Relaxed structures from a DFT study of Al on Si's site at the single Shockley stacking fault (4,2) on (0001) in SiC (P63mc)

They can include metastable forms and reference structures, such as a clean host or a free molecule. Learned potentials proposed many of the starting structures, and made any amorphous part.

A guest at one site (AlC144Si143, charge -1), relaxed in r2SCAN:
288
Lattice="9.2357 -5.3322 0 0 10.6644 0 -1.5393 -0.8887 30.214" pbc="T T T"
Si 4.618 -2.666 0.001
Si 7.696 -2.666 0.001
Si 0 0 0.001
Si 3.078 0 0.001
Si 6.157 0 0.001
Si 1.539 2.666 0.001
Si 4.618 2.666 0.001
Si 7.696 2.666 0.001
Si 0 5.332 0.001
Si 3.078 5.332 0.001
Si 6.157 5.332 0.001
Si 1.539 7.998 0.001
C 4.618 -2.666 1.894
C 7.696 -2.666 1.894
C 0 0 1.894
C 3.078 0 1.894
C 6.157 0 1.894
C 1.539 2.666 1.894
C 4.618 2.666 1.894
C 7.696 2.666 1.894
C 0 5.332 1.894
C 3.078 5.332 1.894
C 6.157 5.332 1.894
C 1.539 7.998 1.894
Si 6.157 -3.555 2.521
Si 1.539 -0.889 2.521
Si 4.618 -0.889 2.521
Si 7.696 -0.889 2.521
Si 0 1.777 2.521
Si 3.078 1.777 2.521
Si 6.157 1.777 2.521
Si 1.539 4.443 2.521
Si 4.618 4.443 2.521
Si 7.696 4.443 2.521
Si 0 7.11 2.521
Si 3.078 7.11 2.521
C 6.157 -3.555 4.406
C 1.539 -0.889 4.406
C 4.618 -0.889 4.405
C 7.696 -0.889 4.405
C 0 1.777 4.406
C 3.078 1.777 4.406
C 6.157 1.777 4.405
C 1.539 4.444 4.405
C 4.617 4.443 4.405
C 7.696 4.443 4.406
C 0 7.11 4.406
C 3.079 7.11 4.405
Si 7.696 -4.444 5.037
Si 3.078 -1.778 5.037
Si 6.157 -1.777 5.036
Si 1.539 0.889 5.037
Si 4.618 0.888 5.036
Si 7.696 0.889 5.036
Si 0 3.555 5.037
Si 3.078 3.555 5.036
Si 6.157 3.555 5.037
Si 1.539 6.221 5.036
Si 4.618 6.22 5.036
Si 0 8.887 5.037
C 7.696 -4.444 6.919
C 3.079 -1.778 6.919
C 6.157 -1.777 6.918
C 1.539 0.888 6.919
C 4.617 0.888 6.918
C 7.696 0.889 6.918
C 0 3.555 6.919
C 3.078 3.555 6.918
C 6.156 3.554 6.919
C 1.54 6.221 6.918
C 4.618 6.22 6.918
C 0 8.887 6.919
Si 4.619 -2.667 7.555
Si 7.696 -2.666 7.557
Si 0 0 7.559
Si 3.078 0 7.557
Si 6.157 0 7.557
Si 1.539 2.666 7.557
Si 4.616 2.665 7.555
Si 7.696 2.666 7.557
Si 0 5.334 7.555
Si 3.078 5.332 7.557
Si 6.157 5.332 7.557
Si 1.539 7.998 7.557
C 4.621 -2.668 9.441
C 7.697 -2.666 9.444
C 0 0 9.445
C 3.078 -0.001 9.444
C 6.157 0 9.445
C 1.538 2.666 9.444
C 4.614 2.664 9.441
C 7.696 2.667 9.444
C 0 5.336 9.441
C 3.078 5.332 9.445
C 6.157 5.331 9.444
C 1.539 7.999 9.444
Si 7.697 -4.444 10.082
Si 3.083 -1.78 10.073
Si 6.159 -1.779 10.077
Si 1.538 0.888 10.082
Si 4.616 0.887 10.077
Si 7.696 0.891 10.077
Si 0 3.559 10.073
Si 3.076 3.554 10.077
Si 6.153 3.552 10.073
Si 1.539 6.223 10.077
Si 4.619 6.22 10.077
Si 0 8.888 10.082
C 3.087 -1.783 11.945
C 6.148 3.549 11.945
C 0 3.565 11.945
C 7.698 -4.445 11.96
C 6.16 -1.779 11.959
C 1.538 0.888 11.96
C 4.615 0.886 11.959
C 7.695 0.892 11.959
C 3.075 3.554 11.959
C 1.54 6.224 11.959
C 4.62 6.218 11.959
C 0 8.888 11.96
Si 6.162 -3.558 12.593
Si 1.55 -0.895 12.6
Si 4.619 -0.893 12.591
Si 7.699 -0.885 12.591
Si 0 1.79 12.6
Si 3.073 1.774 12.593
Si 6.153 1.778 12.591
Si 1.537 4.447 12.591
Si 4.616 4.439 12.591
Si 7.685 4.437 12.6
Si 0 7.115 12.593
Si 3.083 7.11 12.591
C 1.61 -0.93 14.447
C 0 1.859 14.447
C 7.625 4.402 14.447
C 6.161 -3.557 14.477
C 4.632 -0.893 14.477
C 7.692 -0.875 14.477
C 3.074 1.775 14.477
C 6.147 1.766 14.477
C 4.603 4.44 14.477
C 1.543 4.458 14.477
C 0 7.114 14.477
C 3.089 7.098 14.477
Si 4.624 -2.67 15.099
Si 7.71 -2.66 15.092
Al 0 0 15.103
Si 3.077 -0.015 15.093
Si 6.157 0 15.1
Si 1.526 2.672 15.092
Si 4.612 2.662 15.099
Si 7.684 2.674 15.092
Si 0 5.339 15.099
Si 3.079 5.332 15.1
Si 6.158 5.317 15.092
Si 1.551 8.006 15.093
C 4.619 -2.667 16.993
C 7.697 -2.667 16.993
C 3.078 -0.001 16.993
C 6.157 0 16.993
C 1.539 2.665 16.993
C 4.617 2.665 16.993
C 7.697 2.667 16.993
C 0 5.333 16.993
C 3.079 5.332 16.993
C 6.158 5.332 16.993
C 1.539 7.999 16.993
C 0 0 17.084
Si 7.707 -4.45 17.629
Si 3.076 -1.776 17.618
Si 6.16 -1.78 17.617
Si 1.529 0.882 17.629
Si 4.615 0.887 17.617
Si 7.696 0.892 17.617
Si 0 3.552 17.618
Si 3.075 3.553 17.617
Si 6.159 3.556 17.618
Si 1.539 6.224 17.617
Si 4.621 6.219 17.617
Si 0 8.899 17.629
C 7.687 -4.438 19.534
C 3.077 -1.777 19.521
C 6.156 -1.777 19.519
C 1.548 0.894 19.534
C 4.619 0.889 19.519
C 7.696 0.887 19.519
C 0 3.553 19.521
C 3.08 3.555 19.519
C 6.158 3.555 19.521
C 1.54 6.219 19.519
C 4.617 6.221 19.519
C 0 8.876 19.534
Si 4.617 -2.666 20.137
Si 7.694 -2.666 20.141
Si 0 0 20.133
Si 3.08 0.002 20.141
Si 6.157 0 20.137
Si 1.541 2.666 20.141
Si 4.619 2.666 20.137
Si 7.697 2.664 20.141
Si 0 5.331 20.137
Si 3.079 5.332 20.137
Si 6.156 5.334 20.141
Si 1.538 7.996 20.141
C 4.618 -2.667 22.032
C 7.696 -2.664 22.036
C 0 0 22.033
C 3.081 -0.001 22.036
C 6.157 0 22.032
C 1.539 2.668 22.036
C 4.617 2.666 22.032
C 7.694 2.665 22.036
C 0 5.333 22.032
C 3.079 5.332 22.032
C 6.155 5.331 22.036
C 1.541 7.997 22.036
Si 6.157 -3.555 22.659
Si 1.539 -0.889 22.659
Si 4.619 -0.89 22.66
Si 7.697 -0.888 22.66
Si 0 1.777 22.659
Si 3.078 1.777 22.66
Si 6.156 1.777 22.66
Si 1.539 4.444 22.66
Si 4.617 4.443 22.66
Si 7.697 4.443 22.659
Si 0 7.11 22.659
Si 3.08 7.109 22.66
C 6.157 -3.555 24.558
C 1.539 -0.889 24.558
C 4.619 -0.889 24.558
C 7.697 -0.888 24.558
C 0 1.777 24.558
C 3.079 1.777 24.558
C 6.156 1.777 24.558
C 1.539 4.444 24.558
C 4.617 4.443 24.558
C 7.696 4.443 24.558
C 0 7.109 24.558
C 3.079 7.109 24.558
Si 4.618 -2.667 25.179
Si 7.697 -2.666 25.178
Si 0 0 25.178
Si 3.079 0 25.178
Si 6.157 0 25.179
Si 1.539 2.666 25.178
Si 4.617 2.666 25.179
Si 7.696 2.666 25.178
Si 0 5.333 25.179
Si 3.079 5.332 25.179
Si 6.157 5.332 25.178
Si 1.54 7.998 25.178
C 4.618 -2.666 27.07
C 7.696 -2.666 27.07
C 0 0 27.07
C 3.079 0 27.07
C 6.157 0 27.07
C 1.539 2.666 27.07
C 4.618 2.666 27.07
C 7.696 2.666 27.07
C 0 5.332 27.07
C 3.078 5.332 27.07
C 6.157 5.332 27.07
C 1.539 7.998 27.07
Si 7.696 -4.444 27.694
Si 3.078 -1.778 27.695
Si 6.157 -1.778 27.695
Si 1.539 0.889 27.694
Si 4.618 0.888 27.695
Si 7.696 0.889 27.695
Si 0 3.555 27.695
Si 3.078 3.555 27.695
Si 6.157 3.555 27.695
Si 1.539 6.221 27.695
Si 4.618 6.221 27.695
Si 0 8.887 27.695
C 7.696 -4.444 29.583
C 3.078 -1.778 29.584
C 6.157 -1.778 29.584
C 1.539 0.889 29.583
C 4.618 0.889 29.584
C 7.696 0.889 29.584
C 0 3.555 29.584
C 3.078 3.555 29.584
C 6.157 3.555 29.584
C 1.539 6.221 29.584
C 4.618 6.221 29.584
C 0 8.887 29.583

A guest at one site (AlC144Si143, charge -1), relaxed in r2SCAN:
288
Lattice="9.2357 -5.3322 0 0 10.6644 0 -1.5393 -0.8887 30.214" pbc="T T T"
Si 4.619 -2.667 0.001
Si 7.697 -2.667 0.001
Si 0.001 -0.001 0
Si 3.079 -0.001 0
Si 6.158 -0.001 0
Si 1.54 2.665 0
Si 4.619 2.665 0
Si 7.697 2.665 0.001
Si 0.001 5.332 0.001
Si 3.079 5.331 0
Si 6.158 5.332 0.001
Si 1.54 7.998 0.001
C 4.619 -2.667 1.895
C 7.697 -2.667 1.895
C 0.001 -0.001 1.895
C 3.08 -0.001 1.895
C 6.158 -0.001 1.895
C 1.54 2.665 1.895
C 4.619 2.665 1.895
C 7.697 2.665 1.895
C 0.001 5.331 1.895
C 3.08 5.331 1.895
C 6.158 5.331 1.895
C 1.54 7.998 1.895
Si 6.158 -3.556 2.52
Si 1.54 -0.889 2.52
Si 4.619 -0.889 2.52
Si 7.697 -0.889 2.52
Si 0.001 1.777 2.52
Si 3.08 1.777 2.52
Si 6.158 1.777 2.52
Si 1.54 4.443 2.52
Si 4.619 4.443 2.52
Si 7.697 4.443 2.52
Si 0.001 7.109 2.52
Si 3.08 7.109 2.52
C 6.158 -3.556 4.407
C 1.54 -0.889 4.407
C 4.619 -0.889 4.407
C 7.697 -0.889 4.407
C 0.001 1.777 4.407
C 3.08 1.777 4.407
C 6.158 1.777 4.407
C 1.54 4.443 4.407
C 4.619 4.443 4.407
C 7.697 4.443 4.407
C 0.001 7.109 4.407
C 3.08 7.109 4.407
Si 7.697 -4.444 5.036
Si 3.08 -1.778 5.036
Si 6.158 -1.778 5.036
Si 1.54 0.888 5.036
Si 4.619 0.888 5.036
Si 7.697 0.888 5.036
Si 0.001 3.554 5.036
Si 3.079 3.554 5.036
Si 6.158 3.554 5.036
Si 1.54 6.22 5.036
Si 4.619 6.22 5.036
Si 0.001 8.886 5.036
C 7.697 -4.444 6.92
C 3.08 -1.778 6.92
C 6.158 -1.778 6.92
C 1.54 0.888 6.92
C 4.619 0.888 6.92
C 7.697 0.888 6.92
C 0.001 3.554 6.92
C 3.079 3.554 6.92
C 6.158 3.554 6.92
C 1.54 6.22 6.92
C 4.619 6.22 6.92
C 0.001 8.886 6.92
Si 4.619 -2.667 7.556
Si 7.698 -2.667 7.556
Si 0.001 -0.001 7.556
Si 3.079 -0.001 7.556
Si 6.158 -0.001 7.556
Si 1.54 2.665 7.556
Si 4.618 2.665 7.556
Si 7.697 2.665 7.556
Si 0.001 5.332 7.556
Si 3.08 5.332 7.556
Si 6.158 5.331 7.556
Si 1.54 7.998 7.556
C 4.619 -2.667 9.445
C 7.698 -2.667 9.443
C 0.001 -0.001 9.445
C 3.079 -0.001 9.445
C 6.158 -0.001 9.445
C 1.54 2.665 9.445
C 4.618 2.665 9.443
C 7.697 2.665 9.445
C 0.001 5.332 9.445
C 3.079 5.332 9.445
C 6.158 5.331 9.445
C 1.54 7.999 9.443
Si 7.698 -4.444 10.077
Si 3.079 -1.778 10.077
Si 6.16 -1.779 10.075
Si 1.54 0.888 10.078
Si 4.618 0.888 10.077
Si 7.697 0.888 10.077
Si 0.001 3.554 10.077
Si 3.079 3.554 10.077
Si 6.156 3.553 10.075
Si 1.54 6.222 10.075
Si 4.619 6.22 10.077
Si 0.001 8.887 10.077
C 7.698 -4.445 11.957
C 3.079 -1.777 11.957
C 6.161 -1.78 11.954
C 1.54 0.888 11.959
C 4.618 0.887 11.957
C 7.697 0.888 11.959
C 0.001 3.554 11.957
C 3.078 3.554 11.957
C 6.154 3.552 11.954
C 1.54 6.224 11.954
C 4.618 6.22 11.959
C 0 8.887 11.957
Si 6.16 -3.557 12.592
Si 1.54 -0.888 12.597
Si 4.622 -0.892 12.588
Si 7.699 -0.891 12.592
Si 0.001 1.776 12.597
Si 3.078 1.776 12.597
Si 6.156 1.776 12.592
Si 1.54 4.447 12.588
Si 4.616 4.441 12.592
Si 7.693 4.44 12.588
Si 0.001 7.111 12.592
Si 3.079 7.111 12.592
C 6.16 -3.558 14.474
C 1.539 -0.888 14.476
C 4.627 -0.895 14.461
C 7.7 -0.89 14.474
C 0.002 1.776 14.476
C 3.077 1.776 14.476
C 6.155 1.774 14.474
C 4.615 4.442 14.474
C 7.688 4.438 14.461
C 1.539 4.453 14.461
C -0.001 7.112 14.474
C 3.08 7.112 14.474
Si 4.622 -2.667 15.106
Si 7.702 -2.67 15.109
Si -0.011 -0.007 15.116
Si 3.089 -0.007 15.116
Si 6.159 -0.005 15.106
Si 1.539 2.678 15.116
Si 4.613 2.662 15.109
Si 7.692 2.666 15.106
Si 0.003 5.335 15.106
Si 3.076 5.335 15.106
Si 6.155 5.327 15.106
Si 1.539 8.003 15.109
C 4.629 -2.678 16.991
C 7.701 -2.669 16.992
C -0.071 -0.042 16.963
C 3.15 -0.042 16.963
C 6.172 -0.005 16.991
C 1.539 2.748 16.963
C 4.613 2.663 16.992
C 7.685 2.654 16.991
C -0.004 5.347 16.991
C 3.083 5.346 16.991
C 6.142 5.327 16.991
C 1.539 8.003 16.992
Si 7.697 -4.46 17.612
Si 3.092 -1.77 17.612
Si 6.163 -1.782 17.618
Al 1.539 0.888 17.624
Si 4.617 0.872 17.612
Si 7.696 0.888 17.619
Si 0.014 3.562 17.612
Si 3.064 3.561 17.612
Si 6.151 3.55 17.618
Si 1.539 6.227 17.618
Si 4.618 6.22 17.619
Si -0.014 8.895 17.612
C 7.697 -4.446 19.517
C 3.08 -1.776 19.517
C 6.158 -1.779 19.517
C 4.617 0.886 19.517
C 7.696 0.888 19.519
C 0.002 3.555 19.517
C 3.076 3.555 19.517
C 6.156 3.554 19.517
C 1.539 6.221 19.517
C 4.618 6.22 19.519
C -0.002 8.888 19.517
C 1.539 0.888 19.607
Si 4.616 -2.665 20.135
Si 7.7 -2.669 20.131
Si 0.011 0.006 20.147
Si 3.068 0.006 20.147
Si 6.155 0 20.135
Si 1.539 2.653 20.147
Si 4.614 2.663 20.131
Si 7.698 2.668 20.135
Si 0.001 5.329 20.135
Si 3.078 5.329 20.135
Si 6.16 5.332 20.135
Si 1.539 8.002 20.131
C 4.62 -2.667 22.032
C 7.698 -2.667 22.03
C -0.008 -0.006 22.046
C 3.088 -0.006 22.046
C 6.159 -0.002 22.032
C 1.54 2.676 22.046
C 4.617 2.665 22.03
C 7.695 2.665 22.032
C 0.001 5.333 22.032
C 3.078 5.333 22.032
C 6.157 5.33 22.032
C 1.54 7.999 22.03
Si 6.159 -3.556 22.656
Si 1.54 -0.887 22.66
Si 4.62 -0.89 22.663
Si 7.698 -0.89 22.656
Si 0.002 1.776 22.66
Si 3.077 1.776 22.66
Si 6.156 1.776 22.656
Si 1.54 4.446 22.663
Si 4.617 4.442 22.656
Si 7.695 4.442 22.663
Si 0 7.111 22.656
Si 3.079 7.111 22.656
C 6.158 -3.556 24.557
C 1.54 -0.89 24.561
C 4.622 -0.891 24.562
C 7.698 -0.889 24.557
C 0 1.777 24.561
C 3.08 1.777 24.561
C 6.157 1.776 24.557
C 1.54 4.447 24.562
C 4.617 4.443 24.557
C 7.694 4.441 24.562
C 0 7.11 24.557
C 3.08 7.11 24.557
Si 4.62 -2.667 25.178
Si 7.697 -2.667 25.177
Si 0 -0.001 25.177
Si 3.08 -0.001 25.177
Si 6.159 -0.001 25.178
Si 1.54 2.667 25.177
Si 4.618 2.665 25.177
Si 7.696 2.665 25.178
Si 0.001 5.333 25.178
Si 3.079 5.333 25.178
Si 6.157 5.331 25.178
Si 1.54 7.998 25.177
C 4.619 -2.667 27.071
C 7.697 -2.667 27.071
C 0.001 -0.001 27.071
C 3.08 -0.001 27.071
C 6.159 0 27.071
C 1.54 2.666 27.071
C 4.619 2.666 27.071
C 7.697 2.665 27.071
C 0 5.332 27.071
C 3.08 5.332 27.071
C 6.157 5.332 27.071
C 1.54 7.997 27.071
Si 7.697 -4.444 27.694
Si 3.079 -1.778 27.694
Si 6.158 -1.778 27.694
Si 1.54 0.888 27.693
Si 4.619 0.888 27.694
Si 7.697 0.888 27.695
Si 0.001 3.554 27.694
Si 3.08 3.554 27.694
Si 6.158 3.554 27.694
Si 1.54 6.22 27.694
Si 4.619 6.22 27.695
Si 0.001 8.886 27.694
C 7.697 -4.444 29.585
C 3.079 -1.778 29.585
C 6.158 -1.778 29.585
C 1.54 0.888 29.585
C 4.619 0.888 29.585
C 7.697 0.888 29.586
C 0.001 3.554 29.585
C 3.08 3.554 29.585
C 6.158 3.554 29.585
C 1.54 6.22 29.585
C 4.619 6.22 29.586
C 0.001 8.886 29.585

A guest at one site (AlC144Si143, charge -1), relaxed in r2SCAN:
288
Lattice="9.2357 -5.3322 0 0 10.6644 0 -1.5393 -0.8887 30.214" pbc="T T T"
Si 4.618 -2.666 0.001
Si 7.696 -2.666 0.001
Si 0 0 0.002
Si 3.078 0 0.002
Si 6.157 0 0.002
Si 1.539 2.666 0.002
Si 4.618 2.666 0.002
Si 7.696 2.666 0.001
Si 0 5.332 0.001
Si 3.078 5.332 0.002
Si 6.157 5.332 0.001
Si 1.539 7.998 0.001
C 4.618 -2.666 1.892
C 7.696 -2.666 1.892
C 0 0 1.892
C 3.078 0 1.892
C 6.157 0 1.892
C 1.539 2.666 1.892
C 4.618 2.666 1.892
C 7.696 2.666 1.892
C 0 5.332 1.892
C 3.078 5.332 1.892
C 6.157 5.332 1.892
C 1.539 7.998 1.892
Si 6.157 -3.555 2.52
Si 1.539 -0.889 2.522
Si 4.618 -0.889 2.522
Si 7.696 -0.889 2.521
Si 0 1.777 2.522
Si 3.078 1.777 2.522
Si 6.157 1.777 2.522
Si 1.539 4.443 2.522
Si 4.618 4.443 2.522
Si 7.696 4.443 2.521
Si 0 7.109 2.52
Si 3.078 7.11 2.521
C 6.157 -3.555 4.401
C 1.539 -0.889 4.404
C 4.618 -0.889 4.404
C 7.697 -0.889 4.404
C 0 1.777 4.404
C 3.078 1.777 4.405
C 6.157 1.777 4.404
C 1.539 4.443 4.404
C 4.618 4.443 4.404
C 7.696 4.443 4.404
C 0 7.109 4.401
C 3.078 7.11 4.404
Si 7.695 -4.444 5.036
Si 3.078 -1.777 5.038
Si 6.157 -1.779 5.036
Si 1.539 0.888 5.039
Si 4.618 0.888 5.039
Si 7.697 0.889 5.036
Si 0 3.554 5.038
Si 3.078 3.554 5.039
Si 6.157 3.554 5.038
Si 1.538 6.221 5.036
Si 4.618 6.221 5.036
Si 0 8.886 5.036
C 7.694 -4.444 6.915
C 3.079 -1.777 6.919
C 6.158 -1.78 6.915
C 1.538 0.888 6.919
C 4.619 0.888 6.919
C 7.698 0.889 6.915
C 0.001 3.554 6.919
C 3.078 3.556 6.919
C 6.156 3.554 6.919
C 1.538 6.222 6.915
C 4.619 6.222 6.915
C -0.001 8.885 6.915
Si 4.618 -2.665 7.557
Si 7.697 -2.667 7.557
Si -0.004 -0.002 7.553
Si 3.078 0.001 7.562
Si 6.161 -0.002 7.553
Si 1.54 2.665 7.562
Si 4.617 2.665 7.562
Si 7.696 2.665 7.557
Si 0.001 5.332 7.557
Si 3.078 5.336 7.553
Si 6.156 5.332 7.557
Si 1.539 7.999 7.557
C 4.619 -2.663 9.444
C 7.699 -2.669 9.444
C -0.009 -0.006 9.431
C 3.079 0.002 9.446
C 6.166 -0.006 9.431
C 1.541 2.665 9.446
C 4.616 2.665 9.446
C 7.694 2.663 9.444
C 0.004 5.332 9.444
C 3.079 5.343 9.431
C 6.153 5.332 9.444
C 1.538 8.001 9.444
Si 7.694 -4.448 10.076
Si 3.079 -1.772 10.077
Si 6.161 -1.777 10.076
Si 1.528 0.882 10.085
Si 4.629 0.882 10.085
Si 7.698 0.885 10.076
Si 0.005 3.552 10.077
Si 3.078 3.567 10.085
Si 6.152 3.552 10.077
Si 1.542 6.224 10.076
Si 4.615 6.224 10.076
Si -0.004 8.887 10.076
C 1.468 0.847 11.932
C 4.689 0.848 11.932
C 3.078 3.637 11.932
C 7.682 -4.447 11.961
C 3.079 -1.773 11.961
C 6.167 -1.788 11.961
C 7.711 0.885 11.961
C 0.004 3.552 11.961
C 6.153 3.552 11.961
C 1.535 6.235 11.961
C 4.622 6.235 11.961
C -0.01 8.876 11.961
Si 6.157 -3.555 12.584
Si 1.527 -0.881 12.577
Si 4.63 -0.881 12.577
Si 7.702 -0.892 12.584
Si 0.001 1.763 12.577
Al 3.078 1.777 12.588
Si 6.156 1.763 12.577
Si 1.552 4.45 12.577
Si 4.605 4.45 12.577
Si 7.69 4.44 12.584
Si 0 7.109 12.584
Si 3.079 7.116 12.584
C 6.157 -3.555 14.479
C 1.54 -0.888 14.478
C 4.617 -0.888 14.478
C 7.697 -0.889 14.478
C 0.001 1.777 14.478
C 6.156 1.777 14.478
C 1.54 4.443 14.478
C 4.617 4.443 14.478
C 7.696 4.443 14.478
C 0 7.109 14.479
C 3.079 7.11 14.478
C 3.078 1.777 14.569
Si 4.617 -2.663 15.098
Si 7.7 -2.668 15.098
Si 0.002 0.001 15.097
Si 3.078 0.013 15.109
Si 6.155 0.001 15.097
Si 1.55 2.659 15.109
Si 4.606 2.659 15.109
Si 7.693 2.664 15.098
Si 0.003 5.33 15.098
Si 3.078 5.329 15.097
Si 6.154 5.33 15.098
Si 1.54 8.002 15.098
C 4.617 -2.667 16.995
C 7.695 -2.665 16.995
C 0 0 16.995
C 3.078 -0.01 17.009
C 6.157 0 16.995
C 1.53 2.671 17.01
C 4.627 2.671 17.01
C 7.697 2.667 16.995
C -0.001 5.332 16.995
C 3.078 5.332 16.995
C 6.158 5.332 16.995
C 1.54 7.997 16.995
Si 7.697 -4.443 17.619
Si 3.078 -1.78 17.626
Si 6.156 -1.777 17.619
Si 1.54 0.889 17.623
Si 4.616 0.889 17.623
Si 7.696 0.889 17.619
Si -0.002 3.556 17.626
Si 3.078 3.553 17.623
Si 6.159 3.556 17.626
Si 1.539 6.22 17.619
Si 4.618 6.22 17.619
Si 0.001 8.887 17.619
C 7.697 -4.443 19.52
C 3.078 -1.781 19.525
C 6.156 -1.778 19.52
C 1.539 0.888 19.523
C 4.618 0.888 19.523
C 7.696 0.889 19.52
C -0.003 3.556 19.525
C 3.078 3.555 19.523
C 6.16 3.556 19.525
C 1.539 6.22 19.52
C 4.618 6.22 19.52
C 0.001 8.887 19.52
Si 4.618 -2.668 20.141
Si 7.695 -2.666 20.141
Si 0 0 20.14
Si 3.078 -0.001 20.14
Si 6.157 0 20.14
Si 1.538 2.666 20.14
Si 4.619 2.666 20.14
Si 7.697 2.666 20.141
Si -0.001 5.333 20.141
Si 3.078 5.332 20.14
Si 6.158 5.333 20.141
Si 1.539 7.997 20.141
C 4.618 -2.667 22.033
C 7.696 -2.667 22.033
C 0 -0.001 22.032
C 3.078 -0.001 22.033
C 6.157 -0.001 22.032
C 1.539 2.666 22.033
C 4.618 2.666 22.033
C 7.697 2.666 22.033
C 0 5.333 22.033
C 3.078 5.332 22.032
C 6.157 5.333 22.033
C 1.539 7.998 22.033
Si 6.157 -3.555 22.662
Si 1.539 -0.889 22.66
Si 4.618 -0.889 22.66
Si 7.696 -0.889 22.661
Si 0 1.777 22.66
Si 3.078 1.777 22.66
Si 6.157 1.777 22.66
Si 1.539 4.443 22.66
Si 4.618 4.443 22.66
Si 7.696 4.443 22.661
Si 0 7.109 22.662
Si 3.078 7.109 22.661
C 6.157 -3.555 24.558
C 1.539 -0.889 24.557
C 4.618 -0.889 24.557
C 7.696 -0.889 24.557
C 0 1.777 24.557
C 3.078 1.777 24.557
C 6.157 1.777 24.557
C 1.539 4.443 24.557
C 4.618 4.443 24.557
C 7.696 4.443 24.557
C 0 7.109 24.558
C 3.078 7.109 24.557
Si 4.618 -2.666 25.18
Si 7.696 -2.666 25.18
Si 0 0 25.18
Si 3.078 0 25.179
Si 6.157 0 25.18
Si 1.539 2.666 25.179
Si 4.618 2.666 25.18
Si 7.696 2.666 25.18
Si 0 5.332 25.18
Si 3.078 5.332 25.18
Si 6.157 5.332 25.18
Si 1.539 7.998 25.18
C 4.618 -2.666 27.069
C 7.696 -2.666 27.069
C 0 0 27.069
C 3.078 0 27.068
C 6.157 0 27.069
C 1.539 2.666 27.068
C 4.618 2.666 27.068
C 7.696 2.666 27.069
C 0 5.332 27.069
C 3.078 5.332 27.069
C 6.157 5.332 27.069
C 1.539 7.998 27.069
Si 7.696 -4.444 27.695
Si 3.078 -1.778 27.696
Si 6.157 -1.778 27.695
Si 1.539 0.888 27.695
Si 4.618 0.888 27.695
Si 7.696 0.888 27.695
Si 0 3.554 27.696
Si 3.078 3.554 27.695
Si 6.157 3.554 27.695
Si 1.539 6.22 27.695
Si 4.618 6.221 27.695
Si 0 8.887 27.695
C 7.696 -4.444 29.582
C 3.078 -1.778 29.582
C 6.157 -1.778 29.582
C 1.539 0.888 29.582
C 4.618 0.888 29.582
C 7.696 0.888 29.582
C 0 3.554 29.582
C 3.078 3.554 29.582
C 6.157 3.554 29.582
C 1.539 6.22 29.582
C 4.618 6.221 29.582
C 0 8.887 29.582
